Relaxed crystal structures

ScMo (Fd-3m), relaxed in r2SCAN:
{"group": "Fd-3m", "origin": 2, "cell": {"a": 6.622}, "sites": [["Mo", "8a", 0.125, 0.125, 0.125], ["Sc", "8b", 0.375, 0.375, 0.375]]}

ScMo (P4/nmm), relaxed in PBEsol:
{"group": "P4/nmm", "origin": 2, "cell": {"a": 3.184, "c": 7.458}, "sites": [["Sc", "2c", 0.25, 0.25, 0.1725], ["Mo", "2c", 0.25, 0.25, 0.5935]]}

MoPd (Pmma), relaxed in r2SCAN:
{"group": "Pmma", "cell": {"a": 4.454, "b": 2.716, "c": 4.95}, "sites": [["Mo", "2e", 0.25, 0, 0.1579], ["Pd", "2f", 0.25, 0.5, 0.6583]]}
